Relaxed structures: I41/amd TiO2(101) on Ama2 Sr2SnS4(100)

4 cells of TiO2(101) on 2 of Sr2SnS4(100), with [010] along [001]; the film is strained by +0.8% and −3.9% in the plane and +1.8% along its normal. The learned potential PET-MAD placed the film on the substrate, for up to three pairs of terminations. DFT then relaxed up to 6 Å on each side of the interface, with the rest of the substrate held and the rest of the film rigid, and the same atoms of each slab alone.

The interface (96 O, 32 S, 8 Sn, 16 Sr and 48 Ti atoms), relaxed in r2SCAN+rVV10:
200
Lattice="4.1895 5.9473 0 -8.4424 5.9473 0 0 0 56" pbc="T T F"
Sr -4.183 11.736 7.582
S 1.395 6.453 7.758
S -5.47 6.173 7.872
S -2.026 7.355 9.415
S -2.569 4.146 9.649
Sn -4.41 7.521 9.555
S 0.215 1.629 9.699
Sn -2.212 1.814 9.676
S -4.806 9.914 9.685
Sr 0.517 4.479 9.827
Sr -5.493 4.103 10.082
S -5.092 6.593 11.689
S 1.192 6.664 11.682
Sr -2.135 6.019 12.118
Sr 0.012 0.019 12.154
S -0.506 3.337 12.715
S -2.632 9.284 12.715
Sr -2.451 2.074 14.665
Sn -5.993 4.462 14.665
Sn 0.323 4.461 14.665
S -3.642 4.895 14.665
S 2.674 4.895 14.665
S -7.079 6.631 14.665
S -0.763 6.631 14.665
Sr -4.577 8.021 14.665
S -0.506 3.337 16.615
S -2.632 9.284 16.615
Sr -2.129 5.944 17.163
Sr 4.187 5.943 17.163
S -5.13 6.594 17.712
S 1.186 6.594 17.712
S 0.185 1.514 19.662
Sn -2.224 1.807 19.662
S -2.607 4.166 19.662
Sr -5.664 4.338 19.662
Sr 0.652 4.338 19.662
S -1.941 7.461 19.662
Sn -4.35 7.754 19.662
S -4.733 10.113 19.662
S -5.165 6.568 21.594
S 1.229 6.593 21.61
Sr -8.328 5.969 22.216
Sr -2.153 5.955 22.177
S -0.374 3.35 22.613
S -2.675 9.27 22.661
Sr -4.935 8.116 24.234
Sr -2.283 2.027 24.462
Sn 0.428 4.568 24.531
S -3.774 4.665 24.569
S -0.669 6.71 24.578
S 2.731 5.012 24.675
Sn -1.962 10.219 24.774
S -7.1 6.445 24.98
S -3.056 8.743 26.383
S -0.472 3.439 26.46
Sr -2.24 5.795 26.807
O -6.369 8.761 28.241
O -1.082 7.328 28.296
O -4.304 11.773 28.344
O -3.339 4.229 28.362
O -3.924 6.982 28.699
Ti 0.66 3.751 28.847
O 1.229 5.572 28.753
Ti -2.514 8.308 28.944
O -1.905 10.103 28.925
O -0.84 2.528 29.097
Ti 2.742 6.674 29.13
Ti -4.603 5.288 29.198
O -0.982 4.901 29.624
O -6.165 6.416 29.838
Ti -0.299 6.636 29.842
Ti -5.572 8.199 29.797
O -4.057 9.309 29.786
Ti -3.418 11.109 29.807
Ti -2.34 3.607 29.875
O 1.155 7.81 29.862
O 1.426 3.289 30.554
O -1.799 7.697 30.601
O -3.833 4.78 30.713
O 3.423 6.081 30.672
O -2.074 3.501 31.836
O -0.035 6.398 31.826
O -5.258 7.955 31.837
O -3.15 10.928 31.841
Ti 1.736 3.004 32.533
Ti -1.455 7.468 32.539
O 0.291 1.789 32.635
Ti -3.547 4.504 32.617
Ti 3.83 5.969 32.587
O 2.398 4.749 32.727
O -2.868 6.253 32.725
O -0.774 9.217 32.682
O 0.171 4.095 33.349
O 2.258 7.083 33.324
O -3.003 8.572 33.336
O -5.091 5.587 33.355
Ti -1.242 2.873 33.478
Ti 0.853 5.847 33.478
Ti -4.415 7.334 33.478
Ti -2.321 10.307 33.478
O -2.719 3.903 34.192
O -0.624 6.876 34.192
O -5.892 8.363 34.192
O -3.798 11.337 34.192
O -0.932 2.668 35.406
O 1.163 5.642 35.406
O -4.106 7.128 35.406
O -2.011 10.102 35.406
Ti -2.408 3.696 36.117
Ti -0.314 6.67 36.117
Ti -5.582 8.156 36.117
Ti -3.487 11.13 36.117
O -1.717 5.434 36.276
O -6.986 6.921 36.276
O 0.378 8.408 36.276
O -4.891 9.895 36.276
O 1.314 3.298 36.904
O -3.954 4.785 36.904
O 3.409 6.272 36.904
O -1.859 7.758 36.904
Ti -0.088 2.061 37.061
Ti 2.006 5.035 37.061
Ti -3.262 6.521 37.061
Ti -1.167 9.495 37.061
O -1.565 3.09 37.774
O 0.529 6.064 37.774
O -4.739 7.551 37.774
O -2.644 10.524 37.774
O 0.222 1.856 38.988
O 2.316 4.829 38.988
O -2.952 6.316 38.988
O -0.858 9.29 38.988
Ti -1.255 2.884 39.699
Ti 0.84 5.857 39.699
Ti -4.429 7.344 39.699
Ti -2.334 10.318 39.699
O -0.564 4.622 39.858
O -5.832 6.108 39.858
O 1.531 7.595 39.858
O -3.738 9.082 39.858
O -2.801 3.972 40.486
O -0.706 6.946 40.486
O -5.975 8.433 40.486
O -3.88 11.406 40.486
Ti -2.109 5.709 40.643
Ti -7.377 7.196 40.643
Ti -0.014 8.683 40.643
Ti -5.283 10.169 40.643
O -0.412 2.278 41.356
O 1.683 5.251 41.356
O -3.586 6.738 41.356
O -1.491 9.712 41.356
O -1.799 5.504 42.57
O -7.068 6.99 42.57
O 0.296 8.477 42.57
O -4.973 9.964 42.57
Ti -0.102 2.071 43.281
Ti 1.993 5.045 43.281
Ti -3.276 6.532 43.281
Ti -1.181 9.505 43.281
O 0.589 3.809 43.44
O -4.679 5.296 43.44
O 2.684 6.783 43.44
O -2.585 8.27 43.44
O -1.648 3.162 44.05
O 0.446 6.136 44.05
O -4.822 7.622 44.05
O -2.727 10.596 44.05
Ti -0.982 4.917 44.174
Ti -6.25 6.404 44.174
Ti 1.113 7.891 44.174
Ti -4.155 9.378 44.174
O 0.768 1.458 44.929
O 2.863 4.432 44.929
O -2.406 5.918 44.929
O -0.311 8.892 44.929
O -0.608 4.652 46.106
O -5.877 6.139 46.106
O 1.486 7.626 46.106
O -3.782 9.113 46.106
O 1.709 3.02 46.938
O -3.559 4.507 46.938
O 3.804 5.994 46.938
O -1.465 7.48 46.938
Ti -2.115 5.713 46.985
Ti -7.384 7.2 46.985
Ti -0.021 8.687 46.985
Ti -5.289 10.174 46.985
Ti 0.137 4.125 47.647
Ti -5.131 5.612 47.647
Ti 2.232 7.099 47.647
Ti -3.037 8.586 47.647
O -0.443 2.31 47.95
O 1.651 5.284 47.95
O -3.617 6.771 47.95
O -1.523 9.744 47.95
O -1.202 5.072 48.446
O -6.471 6.559 48.446
O 0.893 8.046 48.446
O -4.376 9.532 48.446

The strained slab of I41/amd TiO2(101) alone (96 O and 48 Ti atoms), relaxed in r2SCAN+rVV10:
144
Lattice="4.1895 5.9473 0 -8.4424 5.9473 0 0 0 33.6" pbc="T T F"
O 1.973 2.839 6.727
O -3.296 4.326 6.726
O 4.067 5.813 6.726
O -1.201 7.3 6.726
O -0.879 2.622 7.246
O 1.216 5.596 7.246
O -4.052 7.082 7.246
O -1.958 10.056 7.246
Ti 0.641 3.776 7.522
Ti -4.628 5.263 7.522
Ti 2.736 6.75 7.522
Ti -2.533 8.236 7.522
Ti -2.381 3.68 8.195
O -0.945 4.893 8.232
O -6.213 6.38 8.232
Ti -0.286 6.654 8.195
O 1.15 7.867 8.232
Ti -5.554 8.141 8.196
O -4.118 9.354 8.232
Ti -3.459 11.114 8.195
O 1.378 3.254 9.069
O -3.891 4.742 9.069
O 3.473 6.228 9.069
O -1.796 7.715 9.069
O -2.085 3.474 10.25
O 0.01 6.447 10.25
O -5.259 7.934 10.25
O -3.164 10.908 10.25
Ti 1.758 2.987 11.004
Ti -3.51 4.474 11.004
Ti 3.853 5.961 11.004
Ti -1.415 7.447 11.004
O 0.319 1.776 11.112
O 2.414 4.75 11.111
O -2.855 6.236 11.112
O -0.76 9.21 11.111
O 0.187 4.095 11.771
O -5.082 5.582 11.771
O 2.282 7.069 11.771
O -2.987 8.556 11.771
Ti -1.221 2.861 11.898
Ti 0.874 5.835 11.898
Ti -4.395 7.322 11.898
Ti -2.3 10.296 11.898
O -2.698 3.891 12.611
O -0.603 6.864 12.611
O -5.872 8.351 12.611
O -3.777 11.325 12.611
O -0.911 2.656 13.826
O 1.184 5.63 13.826
O -4.085 7.117 13.826
O -1.99 10.09 13.826
Ti -2.388 3.684 14.536
Ti -0.293 6.658 14.536
Ti -5.562 8.145 14.536
Ti -3.467 11.118 14.536
O -1.697 5.422 14.696
O -6.965 6.909 14.696
O 0.398 8.396 14.696
O -4.87 9.883 14.696
O 1.335 3.286 15.323
O -3.933 4.773 15.323
O 3.43 6.26 15.323
O -1.839 7.747 15.323
Ti -0.068 2.049 15.48
Ti 2.027 5.023 15.48
Ti -3.241 6.51 15.48
Ti -1.147 9.483 15.48
O -1.545 3.078 16.194
O 0.55 6.052 16.194
O -4.719 7.539 16.194
O -2.624 10.512 16.194
O 0.242 1.844 17.408
O 2.337 4.817 17.408
O -2.932 6.304 17.408
O -0.837 9.278 17.408
Ti -1.234 2.872 18.119
Ti 0.86 5.845 18.119
Ti -4.408 7.332 18.119
Ti -2.314 10.306 18.119
O -0.543 4.61 18.278
O -5.812 6.096 18.278
O 1.551 7.583 18.278
O -3.717 9.07 18.278
O -2.78 3.961 18.906
O -0.685 6.934 18.906
O -5.954 8.421 18.906
O -3.859 11.395 18.906
Ti -2.088 5.697 19.063
Ti -7.357 7.184 19.063
Ti 0.007 8.671 19.063
Ti -5.262 10.158 19.063
O -0.391 2.266 19.776
O 1.703 5.239 19.776
O -3.565 6.726 19.776
O -1.47 9.7 19.776
O -1.778 5.492 20.99
O -7.047 6.979 20.99
O 0.316 8.465 20.99
O -4.952 9.952 20.99
Ti -0.081 2.059 21.701
Ti 2.014 5.033 21.701
Ti -3.255 6.52 21.701
Ti -1.16 9.493 21.701
O 0.61 3.797 21.86
O -4.659 5.284 21.86
O 2.705 6.771 21.86
O -2.564 8.258 21.86
O -1.628 3.15 22.47
O 0.467 6.124 22.47
O -4.801 7.611 22.47
O -2.707 10.584 22.47
Ti -0.961 4.905 22.593
Ti -6.23 6.392 22.593
Ti 1.134 7.879 22.593
Ti -4.135 9.366 22.593
O 0.789 1.446 23.349
O 2.883 4.42 23.349
O -2.385 5.907 23.349
O -0.29 8.88 23.349
O -0.588 4.64 24.526
O -5.856 6.127 24.526
O 1.507 7.614 24.526
O -3.762 9.101 24.526
O 1.73 3.008 25.358
O -3.539 4.495 25.358
Ti -2.095 5.701 25.405
O 3.825 5.982 25.358
Ti -7.363 7.188 25.405
O -1.444 7.468 25.358
Ti 0 8.675 25.405
Ti -5.269 10.162 25.405
Ti 0.158 4.113 26.067
Ti -5.111 5.6 26.067
Ti 2.253 7.087 26.067
Ti -3.016 8.574 26.067
O -0.423 2.298 26.37
O 1.672 5.272 26.37
O -3.597 6.759 26.37
O -1.502 9.732 26.37
O -1.182 5.06 26.866
O -6.45 6.547 26.866
O 0.913 8.034 26.866
O -4.356 9.52 26.866
